Relaxed point defects in Sr2CN2F2 (Cmce)

Each is one defect in a periodic cell, named by the atoms that it adds and removes. Nearby atoms may have rearranged, and its site needn't be the most stable one. Unless it was free, the lattice is the bulk crystal's, which may come from another functional.

Sr in place of one F atom (C12F23N24Sr25, charge +1), loosely relaxed in r2SCAN+rVV10:
84
Lattice="0 0 11.5502 -6.1706 -8.6695 5.7751 6.1706 -8.6695 5.7751" pbc="T T T"
N 0.094 -2.01 2.005
C 0.06 -2.88 2.88
N 0.023 -3.751 3.755
F 3.086 -4.369 4.303
F -3.041 -4.331 4.355
N 0.154 -6.637 4.929
N -0.02 -0.877 4.934
Sr 1.702 -2.945 5.726
Sr -1.366 -8.649 5.814
Sr 1.83 -8.647 5.798
C 0.08 -5.76 5.795
Sr -1.605 -2.856 5.803
C 5.564 -8.7 5.908
N 0.018 -4.881 6.658
F -3.177 -9.987 7.015
F 3.098 -10.109 7.29
F 3.037 -7.145 7.277
N 0.081 -7.789 7.805
N 0.106 -1.986 7.819
Sr -1.683 -11.549 8.632
Sr -1.698 -5.781 8.631
Sr 1.674 -11.548 8.702
C 0.075 -8.662 8.676
Sr 1.656 -5.765 8.697
C 0.052 -2.857 8.694
Sr 4.416 -8.663 8.765
Sr -4.546 -8.65 8.809
N 0.057 -9.537 9.546
N -0.008 -3.73 9.56
F -3.075 -10.141 10.052
F -3.072 -7.247 10.105
F -3.103 -4.366 10.109
F 3.11 -4.39 10.127
F 3.071 -10.172 10.178
F 3.062 -7.23 10.172
N -0.18 -12.354 10.672
N 0.004 -6.649 10.668
N -0.441 -0.875 10.793
Sr -1.583 -8.652 11.467
Sr -1.723 -14.394 11.603
C -0.062 -11.499 11.559
Sr 1.71 -8.663 11.604
C 6.134 -8.653 11.554
C -0.014 -5.801 11.558
Sr 1.621 -3.1 11.564
Sr -1.74 -2.954 11.588
Sr 1.628 -13.919 11.719
N -0.022 -4.943 12.448
N -0.401 -16.481 12.522
N 0.086 -10.67 12.454
F -2.932 -10.161 12.83
F -2.986 -7.138 12.827
F -3.112 -12.954 13.03
F 3.13 -10.057 13.026
F 3.113 -7.191 13.025
F 3.17 -12.784 13.106
N -0.055 -13.525 13.637
N 0.031 -7.806 13.573
Sr -4.371 -8.689 13.954
Sr 4.517 -8.681 14.432
Sr -1.642 -5.765 14.427
C -0.029 -14.427 14.482
Sr -1.682 -11.555 14.473
Sr 1.664 -11.483 14.52
C 0.019 -8.67 14.45
Sr 1.694 -5.814 14.46
N -0.027 -15.307 15.344
N 0.01 -9.538 15.331
F -2.756 -7.593 15.546
F -3.333 -10.22 15.78
F 3.059 -10.147 15.903
F 3.204 -7.228 15.882
N -0.018 -12.436 16.51
Sr -4.4 -8.412 17.002
Sr 1.678 -14.415 17.298
Sr -1.665 -14.451 17.358
C 0.016 -11.567 17.382
N -0.03 -16.429 18.182
N 0.049 -10.695 18.256
F -3.074 -12.985 18.788
F 3.035 -12.992 18.817
N 0.016 -13.674 19.472
C 0.235 -14.524 20.336
N 0.448 -15.385 21.208

Sr in place of one F atom (C12F23N24Sr25, charge +3), loosely relaxed in r2SCAN+rVV10:
84
Lattice="0 0 11.5502 -6.1706 -8.6695 5.7751 6.1706 -8.6695 5.7751" pbc="T T T"
N -0.066 -2.038 2.084
C -0.061 -2.928 2.946
N -0.043 -3.8 3.814
F 3.011 -4.333 4.315
N 0.025 -6.706 4.959
N -0.237 -0.951 5.039
C -5.834 -8.628 5.822
C 0.026 -5.847 5.846
Sr -1.712 -2.97 5.777
Sr 1.639 -2.94 5.864
N -5.498 -7.792 6.677
N 0.026 -4.977 6.728
F 3.083 -10.054 7.217
F -3.089 -9.712 7.217
Sr -3.091 -7.237 7.222
F 3.084 -7.226 7.214
F -3.085 -4.785 7.215
F 3.084 -4.337 7.217
N -0.675 -7.792 7.755
N 0.015 -1.988 7.833
Sr -1.728 -11.498 8.624
Sr 1.639 -11.496 8.574
C -0.342 -8.627 8.611
Sr 4.384 -8.709 8.729
Sr 1.806 -5.766 8.732
C 0.116 -2.81 8.738
Sr -1.342 -5.442 8.98
Sr -4.807 -8.97 9.055
N -0.02 -9.455 9.459
N 0.21 -3.647 9.645
F -3.095 -7.211 9.705
F 3.032 -12.986 10.047
F 3.021 -10.191 10.116
F 3.095 -7.267 10.138
F -3.112 -10.167 10.189
F -3.037 -4.317 10.158
N -0.215 -12.319 10.566
N 0.101 -6.63 10.716
N 0.011 -0.786 10.751
Sr 1.342 -14.115 11.226
Sr -1.806 -14.434 11.479
C -0.12 -11.481 11.471
Sr -1.677 -8.636 11.536
Sr 1.691 -8.696 11.563
C 6.077 -8.699 11.629
C 0.061 -5.761 11.598
Sr -1.643 -2.827 11.633
Sr 1.724 -2.833 11.587
N -0.018 -10.656 12.374
N 0.005 -4.888 12.464
F 3.081 -10.218 12.993
F -3.086 -10.063 12.992
F -3.089 -7.172 12.995
F 3.085 -7.219 12.991
N -0.023 -13.646 13.479
N -0.058 -7.782 13.552
Sr -1.646 -11.61 14.346
C -0.026 -14.516 14.361
Sr 1.709 -11.642 14.432
C 0.09 -8.699 14.353
Sr 4.477 -8.697 14.417
Sr -4.498 -8.641 14.448
Sr 1.676 -5.775 14.415
Sr -1.677 -5.746 14.443
N -0.028 -15.376 15.249
N 0.229 -9.622 15.167
F -3.065 -10.166 15.799
F 3.072 -7.266 15.847
F -3.012 -13.001 15.894
F 3.146 -10.189 15.865
F -3.077 -7.209 16.283
N 0.038 -12.469 16.395
Sr -1.371 -8.968 16.933
Sr -1.68 -14.445 17.342
Sr 1.678 -14.417 17.312
C 0.057 -11.597 17.263
Sr 1.78 -8.711 17.256
N 0.063 -10.707 18.125
N 0.06 -16.451 18.205
F 3.085 -12.963 18.766
F -3.086 -12.919 18.768
N -0.004 -13.559 19.295
C -0.064 -14.432 20.16
N -0.108 -15.301 21.042

Sr in place of one F atom (C12F23N24Sr25, charge -1), relaxed in r2SCAN+rVV10:
84
Lattice="0 0 11.5502 -6.1706 -8.6695 5.7751 6.1706 -8.6695 5.7751" pbc="T T T"
N 0.182 -2.056 2.073
C 0.101 -2.927 2.935
N 0.015 -3.803 3.805
F 3.09 -4.379 4.298
F -3.068 -4.352 4.394
N 0.164 -6.654 4.922
N -0.024 -0.869 4.915
Sr 1.719 -2.962 5.732
Sr -1.4 -8.621 5.826
Sr 1.859 -8.629 5.796
C 0.091 -5.785 5.795
Sr -1.605 -2.854 5.789
C 5.384 -8.858 6.003
N 0.039 -4.908 6.66
F -3.184 -9.993 7.037
F 3.015 -7.101 7.237
F 2.835 -10.177 7.375
N 0.147 -7.808 7.817
N 0.118 -2.037 7.751
Sr 4.44 -8.692 8.518
Sr -1.749 -11.529 8.619
C 0.076 -2.895 8.642
C 0.09 -8.677 8.686
Sr -1.706 -5.758 8.665
Sr 1.672 -5.766 8.683
Sr 1.597 -11.613 8.757
Sr -4.554 -8.584 8.769
N 0.026 -3.774 9.501
N 0.012 -9.548 9.559
F -3.101 -10.118 10.069
F 3.102 -7.254 10.105
F 3.105 -4.384 10.118
F 3.073 -10.194 10.162
F -3.076 -7.218 10.163
N -0.191 -12.377 10.696
N 0.035 -6.652 10.686
N -0.24 -0.899 10.726
C 6.142 -8.656 11.547
Sr -1.582 -8.649 11.477
Sr 1.568 -3.012 11.507
Sr -1.651 -14.498 11.601
C -0.065 -11.513 11.569
Sr 1.751 -8.67 11.569
C -0.013 -5.784 11.561
Sr -1.731 -2.717 11.636
Sr 1.652 -14.024 11.786
N 0.09 -10.667 12.449
N -0.047 -4.918 12.439
N -0.254 -16.457 12.453
F -2.941 -10.149 12.851
F -3.013 -7.161 12.865
F -3.064 -12.962 13.011
F 3.153 -10.037 13.037
F 3.121 -7.191 13.007
F 3.056 -4.299 12.968
F 3.165 -12.764 13.107
N 0.036 -7.803 13.565
N -0.039 -13.505 13.651
Sr -4.41 -8.736 14.042
C 0.025 -8.668 14.443
Sr -1.66 -5.754 14.446
Sr 1.697 -5.806 14.434
C -0.013 -14.407 14.499
Sr -1.674 -11.56 14.47
Sr 1.663 -11.483 14.515
Sr 4.58 -8.716 14.533
N 0.015 -9.535 15.322
N 0 -15.271 15.373
F -2.761 -7.568 15.559
F -3.202 -10.207 15.808
F 3.175 -7.202 15.83
F 3.077 -12.975 15.915
F 3.013 -10.12 15.87
N -0.013 -12.421 16.495
Sr -4.479 -8.374 17.046
Sr -1.665 -14.467 17.34
Sr 1.692 -14.368 17.329
C -0.034 -11.561 17.379
N -0.008 -16.443 18.188
N -0.055 -10.704 18.263
F 3.037 -12.98 18.854
N -0.062 -13.635 19.424
C 0.207 -14.48 20.284
N 0.477 -15.322 21.148

Sr in place of one F atom (C12F23N24Sr25, charge -3), relaxed in r2SCAN+rVV10:
84
Lattice="0 0 11.5502 -6.1706 -8.6695 5.7751 6.1706 -8.6695 5.7751" pbc="T T T"
N 0.504 -1.94 1.863
C 0.255 -2.777 2.744
N 0.001 -3.615 3.609
N -0.106 -0.894 4.931
N 0.246 -6.564 4.974
Sr 1.626 -2.949 5.721
Sr 1.835 -8.544 5.761
C 5.594 -8.545 5.787
Sr -1.649 -2.978 5.771
Sr -1.289 -8.373 5.885
C -0.437 -5.818 5.866
N 0.025 -4.822 6.626
F 3.112 -7.105 7.23
F 3.237 -10.023 7.3
N -0.02 -1.982 7.822
N 0.252 -7.798 7.887
Sr -1.726 -5.767 8.465
Sr 1.607 -5.703 8.481
Sr -1.675 -11.513 8.587
Sr 1.704 -11.518 8.709
C 0.128 -8.668 8.742
C -0.009 -2.851 8.697
Sr 4.484 -8.45 8.767
Sr -4.547 -8.26 9.052
N 0.013 -9.548 9.599
N -0.003 -3.709 9.58
F 3.152 -4.534 10.018
F 2.981 -13.023 10.138
F -3.051 -12.947 10.066
F -3.099 -10.081 10.054
F 3.103 -10.111 10.139
F 2.95 -7.246 10.151
F -2.972 -4.267 10.159
F -2.927 -7.112 10.296
N -0.062 -12.358 10.655
N 0.028 -6.636 10.691
N -0.511 -0.761 10.702
Sr 1.695 -3.482 11.496
C -0.031 -11.514 11.553
Sr -1.619 -8.659 11.556
Sr 1.668 -8.683 11.592
C 6.075 -8.682 11.564
C -0.082 -5.82 11.6
Sr -1.694 -2.881 11.6
Sr -1.652 -14.28 11.656
Sr 1.632 -14.279 11.856
N -0.285 -16.389 12.437
N 0.003 -10.655 12.437
N -0.154 -4.98 12.509
F -3.062 -10.075 12.861
F -3.114 -12.837 12.973
F 3.099 -12.803 13.042
F 3.059 -10.107 12.99
F 3.048 -7.223 12.993
F -3.075 -7.126 12.991
F 3.118 -4.501 13.079
N -0.104 -13.536 13.637
N -0.009 -7.822 13.579
Sr -4.51 -8.665 14.139
Sr 4.43 -8.697 14.375
C 0.476 -14.422 14.461
Sr 1.599 -11.65 14.491
Sr -1.662 -11.618 14.469
C -0.037 -8.691 14.458
Sr 1.656 -5.844 14.585
Sr -1.692 -5.84 14.653
N -0.065 -9.566 15.324
N -0.116 -15.219 15.371
F -3.624 -10.474 15.565
F -3.02 -7.705 15.81
F 2.984 -10.148 15.872
F 3.288 -7.196 15.856
N -0.058 -12.35 16.566
Sr -1.599 -14.504 17.279
Sr 1.687 -14.309 17.253
C 0.106 -11.469 17.412
Sr -4.335 -9.095 17.428
F -2.677 -10.615 18.085
N -0.065 -16.474 18.208
N 0.271 -10.596 18.263
F 3.092 -12.932 18.845
N 0.04 -13.583 19.393
C 0.16 -14.455 20.263
N 0.272 -15.332 21.124

Sr in place of one F atom (C12F23N24Sr25, charge +2, atomic moments summing to 0.2 μB), loosely relaxed in r2SCAN+rVV10:
84
Lattice="0 0 11.5502 -6.1706 -8.6695 5.7751 6.1706 -8.6695 5.7751" pbc="T T T"
N 0.111 -2.008 2.007
C 0.07 -2.881 2.882
N 0.026 -3.751 3.757
F 3.089 -4.366 4.314
F -3.034 -4.328 4.344
N 0.147 -6.646 4.934
N -0.024 -0.886 4.94
Sr 1.701 -2.952 5.745
Sr 1.829 -8.65 5.791
C 0.073 -5.768 5.8
Sr -1.604 -2.863 5.8
C 5.562 -8.708 5.909
N 0.002 -4.891 6.664
F -3.175 -9.865 7.039
F 3.111 -10.104 7.276
F 3.026 -7.163 7.283
N -0.031 -7.778 7.8
N 0.117 -1.978 7.83
Sr -1.673 -11.553 8.657
Sr 1.676 -11.536 8.679
C 0.01 -8.657 8.668
Sr 1.669 -5.772 8.703
Sr -1.637 -5.731 8.679
C 0.064 -2.852 8.702
Sr 4.398 -8.669 8.785
Sr -4.586 -8.702 8.873
N 0.049 -9.534 9.532
N 0.003 -3.729 9.567
F -3.062 -7.244 10.03
F -3.082 -10.147 10.062
F -3.095 -4.368 10.103
F 3.062 -10.178 10.18
F 3.068 -7.219 10.179
N -0.155 -12.355 10.668
N 0.008 -6.645 10.669
N -0.456 -0.879 10.796
Sr -1.58 -8.656 11.451
Sr -1.741 -14.392 11.61
Sr 1.593 -13.905 11.64
C -0.054 -11.497 11.557
Sr 1.712 -8.664 11.604
C 6.137 -8.656 11.556
C 0 -5.797 11.561
Sr 1.628 -3.102 11.581
Sr -1.737 -2.966 11.591
N -0.002 -4.939 12.45
N -0.416 -16.493 12.524
N 0.075 -10.667 12.45
F -2.935 -10.15 12.841
F -2.973 -7.138 12.815
F -3.11 -12.962 13.041
F 3.125 -10.089 13.021
F 3.112 -7.194 13.024
F 3.156 -12.874 13.079
N -0.028 -13.545 13.61
N 0.024 -7.804 13.573
Sr -4.368 -8.67 13.958
C 0.011 -8.675 14.44
Sr 4.507 -8.69 14.417
Sr -1.622 -5.747 14.413
C -0.009 -14.439 14.465
Sr -1.684 -11.559 14.462
Sr 1.67 -11.5 14.505
Sr 1.706 -5.811 14.461
N -0.001 -15.318 15.327
N 0.004 -9.554 15.313
F -2.79 -7.481 15.659
F -3.347 -10.164 15.802
F -3.055 -13.041 15.909
F 3.057 -10.156 15.9
F 3.21 -7.238 15.888
N -0.007 -12.449 16.497
Sr -4.424 -8.401 17.038
Sr 1.679 -14.413 17.291
Sr -1.314 -8.685 17.306
Sr -1.661 -14.45 17.37
C 0.017 -11.579 17.368
N -0.022 -16.429 18.178
N 0.039 -10.703 18.24
F -3.059 -12.963 18.793
F 3.036 -12.996 18.806
N 0.029 -13.686 19.48
C 0.239 -14.537 20.341
N 0.446 -15.401 21.217

Sr in place of one F atom (C12F23N24Sr25, charge -4, atomic moments summing to 0.3 μB), loosely relaxed in r2SCAN+rVV10:
84
Lattice="0 0 11.5502 -6.1706 -8.6695 5.7751 6.1706 -8.6695 5.7751" pbc="T T T"
N 0.518 -1.963 1.957
C 0.214 -2.8 2.812
N -0.086 -3.642 3.661
N 0.086 -6.581 4.912
N -0.068 -0.87 4.947
Sr 1.63 -2.987 5.72
Sr -1.317 -8.461 5.839
Sr 1.871 -8.538 5.756
Sr -1.642 -2.925 5.794
C -0.501 -5.88 5.896
Sr -4.442 -8.999 6.016
N -0.018 -4.877 6.626
F 3.205 -10.043 7.33
F 3.069 -7.1 7.252
N 0.019 -2.047 7.764
N 0.253 -7.836 7.869
Sr -1.724 -5.759 8.489
Sr 1.583 -5.724 8.505
Sr -1.67 -11.554 8.625
Sr 1.725 -11.501 8.703
C 0.129 -8.695 8.735
Sr 4.57 -8.443 8.659
C 0.021 -2.898 8.654
Sr -4.525 -8.299 9.064
N 0.021 -3.761 9.536
N 0.01 -9.564 9.603
F -3.082 -12.969 10.033
F 3.13 -4.517 10.012
F -3.07 -10.103 10.094
F 3.113 -10.112 10.15
F 3.004 -7.261 10.104
F 2.976 -13.007 10.163
F -2.985 -4.251 10.168
F -2.927 -7.122 10.343
N -0.219 -0.858 10.636
N -0.067 -12.394 10.672
N 0.041 -6.652 10.693
Sr 1.696 -3.334 11.447
Sr -1.626 -14.514 11.562
C -0.025 -11.542 11.559
Sr -1.616 -8.675 11.589
Sr 1.718 -8.67 11.589
C 6.102 -8.668 11.593
C -0.057 -5.8 11.571
Sr -1.636 -2.775 11.555
Sr 1.61 -14.322 11.835
N -0.21 -16.456 12.394
N 0.022 -10.669 12.431
N -0.127 -4.933 12.453
F -3.085 -12.922 12.934
F -3.081 -10.103 12.901
F 3.088 -12.804 13.032
F 3.051 -7.188 12.97
F 3.103 -4.453 13.012
F 3.084 -10.068 13.051
F -3.109 -7.175 13.061
N -0.027 -13.551 13.646
N -0.031 -7.806 13.559
Sr -4.567 -8.732 14.276
C 0.527 -14.486 14.416
Sr -1.64 -11.663 14.419
C -0.038 -8.678 14.436
Sr 1.615 -11.618 14.483
Sr 1.556 -5.761 14.492
Sr 4.464 -8.649 14.585
Sr -1.749 -5.832 14.66
N -0.043 -9.562 15.291
N -0.025 -15.218 15.4
F -3.361 -10.369 15.682
F 3.019 -7.101 15.722
F 2.968 -10.161 15.899
F -3.16 -7.568 15.959
N -0.06 -12.348 16.532
C 5.407 -8.482 17.132
Sr -1.608 -14.517 17.268
Sr 1.709 -14.305 17.301
C 0.102 -11.469 17.38
N -0.048 -16.472 18.246
N 0.271 -10.597 18.232
F -2.728 -10.498 18.293
F 3.119 -12.919 18.843
N 0.044 -13.509 19.33
C 0.153 -14.385 20.2
N 0.255 -15.256 21.059

Sr in place of one N atom (C12F24N23Sr25, charge -1, atomic moments summing to 0.9 μB), loosely relaxed in r2SCAN+rVV10:
84
Lattice="0 0 11.5502 -6.1706 -8.6695 5.7751 6.1706 -8.6695 5.7751" pbc="T T T"
N -0.351 -2.169 2.059
C -0.11 -3.007 2.931
N 0.18 -3.805 3.821
F -2.856 -4.236 4.08
N 0.027 -6.627 4.892
N -0.052 -0.981 5.008
C 0.001 -5.774 5.777
Sr -1.683 -2.886 5.809
C -0.021 -0.065 5.844
Sr 1.668 -2.986 5.905
C -5.734 -8.403 6.104
N -0.018 -4.911 6.665
F -2.698 -6.865 6.801
F 3.033 -10.029 7.172
F 3.09 -7.213 7.183
F 3.011 -4.365 7.23
F -2.958 -10.148 7.319
N 0.066 -7.787 7.801
N -0.003 -1.992 7.861
Sr 1.714 -11.478 8.56
Sr -1.582 -5.785 8.625
Sr -1.573 -11.642 8.675
C 0.032 -8.659 8.67
Sr 4.439 -8.627 8.705
Sr 1.733 -5.803 8.688
C -0.069 -2.859 8.736
Sr -4.597 -9.431 8.881
N -0.001 -9.534 9.541
N -0.136 -3.73 9.603
F -3.18 -7.472 9.783
F -3.172 -4.515 9.962
F -3.003 -13.084 10.149
F 3.061 -10.153 10.137
F 2.921 -7.307 10.135
F 2.767 -4.244 10.24
F -2.952 -10.374 10.28
N 0.163 -12.422 10.615
N -0.096 -6.65 10.677
Sr 1.846 -14.376 10.967
N -0.038 -0.553 11.008
C 0.073 -11.569 11.507
Sr -1.692 -8.712 11.539
C -0.008 -5.77 11.536
Sr -1.776 -2.843 11.499
Sr -1.586 -14.475 11.598
Sr 1.648 -8.698 11.596
Sr 1.554 -2.719 11.624
N -0.02 -10.699 12.372
N 0.07 -4.895 12.401
F -3.107 -7.197 12.846
F 2.962 -12.991 12.867
F -3.111 -10.107 13.044
F 3.083 -10.106 13.017
F 3.097 -7.208 12.99
N 0.003 -7.811 13.534
N -0.237 -13.584 13.625
Sr 1.328 -15.321 13.664
Sr -1.578 -5.787 14.228
Sr 1.561 -11.621 14.37
C -0.025 -8.679 14.414
Sr 1.752 -5.78 14.446
Sr -1.736 -11.736 14.514
Sr -4.519 -8.693 14.49
Sr 4.501 -8.656 14.504
C -0.753 -14.239 14.709
N -0.044 -9.544 15.288
N -0.283 -15.324 15.402
F -2.906 -7.269 15.593
F 3.006 -10.174 15.823
F -3.132 -10.144 15.921
F 3.086 -7.256 15.885
N 0.132 -12.354 16.485
Sr 1.544 -14.52 17.232
Sr -1.794 -14.381 17.181
Sr -1.691 -8.704 17.277
Sr 1.653 -8.636 17.294
C 0.08 -11.487 17.352
N 0.007 -16.525 18.247
N 0.018 -10.616 18.227
F 3.043 -13.003 18.647
F -3.135 -12.896 18.827
N 0.005 -13.544 19.24
C -0.026 -14.428 20.098
N -0.035 -15.299 20.97

Sr in place of one N atom (C12F24N23Sr25, charge -3, atomic moments summing to 0.9 μB), loosely relaxed in r2SCAN+rVV10:
84
Lattice="0 0 11.5502 -6.1706 -8.6695 5.7751 6.1706 -8.6695 5.7751" pbc="T T T"
N -0.47 -2.213 2.066
C -0.155 -3.026 2.933
N 0.238 -3.777 3.831
F -2.818 -4.206 4.074
N 0.016 -6.615 4.875
N 0 -0.974 5.056
C 0.013 -5.766 5.766
Sr -1.656 -2.832 5.78
Sr 1.683 -2.949 5.934
C 0.009 -0.054 5.886
C -5.723 -8.527 6.025
N 0.012 -4.908 6.655
F -2.655 -6.762 6.762
F 3.014 -9.994 7.134
F 2.867 -7.254 7.103
F 3.001 -4.324 7.24
F -2.89 -10.169 7.332
N -0.023 -7.787 7.791
Sr -4.859 -6.837 7.839
N -0.037 -2.025 7.852
Sr 1.757 -11.445 8.543
Sr -1.587 -5.756 8.625
Sr -1.55 -11.665 8.717
C -0.009 -8.652 8.666
Sr 4.45 -8.465 8.655
Sr 1.768 -5.8 8.69
C -0.058 -2.889 8.73
Sr -4.643 -9.571 8.853
N 0.007 -9.522 9.542
N -0.085 -3.766 9.595
F -3.125 -7.508 9.735
F -3.119 -4.459 10.009
F 3.07 -10.111 10.129
F -2.96 -13.111 10.207
F 2.893 -7.294 10.19
F 2.82 -4.247 10.248
F -2.914 -10.382 10.316
N 0.232 -12.36 10.597
N -0.101 -6.654 10.683
N -0.1 -0.69 10.911
Sr 1.853 -14.33 11.002
C 0.088 -11.536 11.503
Sr -1.712 -8.696 11.548
C 0.024 -5.776 11.539
Sr -1.771 -2.775 11.456
Sr 1.637 -8.703 11.611
Sr 1.541 -2.707 11.615
Sr -1.582 -14.548 11.769
N -0.054 -10.682 12.38
N 0.138 -4.906 12.403
F -3.059 -7.132 12.799
F 3.07 -12.909 12.862
F 3.074 -10.097 13.007
F 3.094 -7.207 13.006
F -3.135 -10.052 13.098
N 0.006 -7.801 13.542
N -0.105 -13.582 13.648
Sr -1.564 -5.743 14.192
Sr 1.548 -11.704 14.345
C -0.053 -8.677 14.414
C -0.84 -14.465 14.487
Sr -1.71 -11.756 14.48
Sr 4.492 -8.683 14.544
Sr 1.783 -5.766 14.482
Sr -4.59 -8.682 14.694
N -0.104 -9.549 15.277
N -0.204 -15.242 15.465
F -2.865 -7.202 15.549
F 2.926 -10.189 15.795
F -3.091 -10.189 15.924
F 3.054 -7.291 15.888
N -0.009 -12.364 16.478
Sr 1.545 -14.516 17.188
Sr -1.768 -14.408 17.19
Sr 1.573 -8.675 17.249
C 0.006 -11.498 17.349
Sr -1.759 -8.668 17.278
N 0.015 -10.63 18.226
N 0.012 -16.52 18.297
F 3.067 -12.956 18.636
F -3.095 -12.905 18.849
N 0.061 -13.535 19.264
C -0.031 -14.41 20.13
N -0.101 -15.267 21.011

C in place of one F atom (C13F23N24Sr24, charge +1), relaxed in r2SCAN+rVV10:
84
Lattice="0 0 11.5502 -6.1706 -8.6695 5.7751 6.1706 -8.6695 5.7751" pbc="T T T"
N -0.007 -1.96 2.029
C 0.017 -2.85 2.889
N 0.048 -3.728 3.753
F 3.088 -4.361 4.334
F -3.01 -4.251 4.251
N -0.021 -6.651 4.893
N -0.013 -0.892 4.961
C 0.01 -5.788 5.774
Sr -1.628 -2.88 5.783
Sr 1.695 -2.927 5.839
C -4.942 -8.003 6.427
N 0.04 -4.925 6.657
F 3.084 -10.043 7.211
F 3.054 -7.206 7.234
F -3.038 -4.393 7.204
F -3.058 -10.051 7.304
N -0.267 -7.789 7.774
N 0.019 -2.039 7.778
Sr 1.684 -11.504 8.606
Sr -1.65 -11.569 8.661
C -0.12 -8.65 8.651
Sr 4.452 -8.68 8.71
Sr 1.698 -5.781 8.695
Sr -1.586 -5.684 8.733
C 0.027 -2.906 8.653
Sr -4.475 -8.828 8.929
N 0.034 -9.507 9.522
N 0.033 -3.775 9.53
F -3.016 -7.248 10.032
F 3.086 -10.142 10.126
F 3.109 -7.246 10.132
F -3.072 -4.349 10.105
F -2.999 -10.201 10.218
N -0.018 -12.376 10.641
N -0.018 -0.98 10.555
N 0.045 -6.638 10.692
Sr 1.678 -14.181 11.381
Sr -1.735 -14.434 11.542
C -0.004 -11.528 11.539
Sr -1.673 -2.845 11.536
C -6.167 -8.673 11.595
Sr -1.62 -8.653 11.589
Sr 1.7 -8.667 11.572
C 0.036 -5.76 11.561
Sr 1.699 -2.897 11.556
N -0.116 -16.552 12.379
N 0.016 -10.687 12.437
N 0.024 -4.882 12.427
F -3.061 -12.992 13.027
F -3.056 -10.075 13.015
F 3.097 -10.127 13
F -3.066 -7.183 12.977
F 3.117 -7.202 13.002
N 0.048 -13.653 13.492
N 0.03 -7.795 13.569
C 0.059 -14.519 14.374
Sr -1.663 -11.565 14.449
Sr 1.683 -11.576 14.437
Sr -4.469 -8.669 14.443
C -0.004 -8.669 14.44
Sr 1.693 -5.781 14.434
Sr -1.638 -5.742 14.397
Sr 4.485 -8.699 14.467
N 0.06 -15.385 15.255
N -0.038 -9.544 15.309
F -3.057 -13.041 15.892
F -3.085 -10.156 15.882
F 3.024 -10.147 15.88
F 3.074 -7.259 15.895
F -3.065 -7.148 15.886
N 0.02 -12.459 16.431
C -5.837 -8.805 17.185
Sr -1.652 -14.448 17.338
Sr 1.703 -14.436 17.32
C 0.007 -11.58 17.3
Sr -1.712 -8.701 17.26
Sr 1.64 -8.665 17.311
N 0.024 -16.455 18.223
N -0.009 -10.702 18.167
F 3.093 -12.951 18.743
F -3.057 -12.976 18.774
N 0.039 -13.6 19.356
C 0.004 -14.456 20.243
N -0.024 -15.309 21.139

C in place of one F atom (C13F23N24Sr24, charge -1), relaxed in r2SCAN+rVV10:
84
Lattice="0 0 11.5502 -6.1706 -8.6695 5.7751 6.1706 -8.6695 5.7751" pbc="T T T"
N -0.057 -2.043 2.059
C -0.006 -2.911 2.931
N 0.047 -3.78 3.805
F -3.055 -4.322 4.274
F 3.101 -4.399 4.383
N 0.041 -6.651 4.91
N -0.041 -0.89 4.936
C 0.03 -5.791 5.79
Sr -1.664 -2.907 5.772
Sr 1.684 -2.895 5.827
C -0.006 -0.009 5.802
C -4.518 -8.233 6.209
N 0.015 -4.927 6.674
F 3.064 -10.04 7.222
F 2.998 -7.199 7.243
F -3.083 -4.441 7.196
F -2.876 -10.208 7.373
N -0.264 -7.789 7.797
N -0.005 -2.048 7.772
Sr 1.702 -11.529 8.63
Sr 4.52 -8.643 8.628
Sr -1.623 -11.638 8.725
Sr -4.541 -8.792 8.685
C -0.12 -8.657 8.665
Sr 1.681 -5.754 8.714
Sr -1.604 -5.693 8.727
C 0.006 -2.902 8.658
N 0.033 -9.518 9.533
N 0.012 -3.773 9.535
F -3.061 -7.25 9.969
F 3.093 -10.144 10.109
F 3.093 -7.243 10.115
F -3.083 -4.339 10.093
F 3.078 -4.34 10.14
F -3.053 -10.187 10.177
N 0.011 -12.42 10.675
N 0.021 -6.636 10.69
N -0.107 -0.883 10.652
Sr 1.622 -14.448 11.416
C 0.003 -11.548 11.546
Sr -1.65 -2.768 11.507
Sr -1.659 -14.536 11.592
Sr -1.682 -8.651 11.556
Sr 1.699 -8.669 11.56
C 0.05 -5.752 11.555
Sr 1.672 -2.732 11.618
N -0.003 -10.674 12.417
N 0.072 -4.872 12.415
N 0.006 -16.44 12.454
F -3.068 -7.152 12.921
F -3.077 -12.993 13.024
F 3.079 -10.142 12.998
F -3.094 -10.048 13.03
F 3.107 -7.215 13.007
N -0.003 -13.559 13.58
N 0.025 -7.788 13.554
Sr -1.61 -5.7 14.332
Sr -1.681 -11.558 14.444
Sr 1.647 -11.591 14.415
C -0.017 -8.659 14.428
C 0.001 -14.434 14.452
Sr 4.514 -8.721 14.51
Sr 1.705 -5.789 14.452
Sr -4.504 -8.632 14.587
N -0.002 -15.292 15.339
N -0.053 -9.533 15.297
F -2.871 -7.137 15.686
F -3.06 -10.176 15.87
F 2.964 -10.161 15.861
F 3.059 -7.276 15.898
N -0.003 -12.412 16.444
Sr -1.673 -14.437 17.341
Sr 1.68 -14.441 17.296
C 0.027 -11.543 17.321
C -5.738 -8.708 17.28
Sr -1.794 -8.676 17.295
Sr 1.618 -8.676 17.317
N 0.029 -16.468 18.215
N 0.055 -10.677 18.197
F 3.102 -12.921 18.713
F -3.072 -12.993 18.806
N 0.052 -13.558 19.299
C -0.005 -14.427 20.174
N -0.06 -15.288 21.052
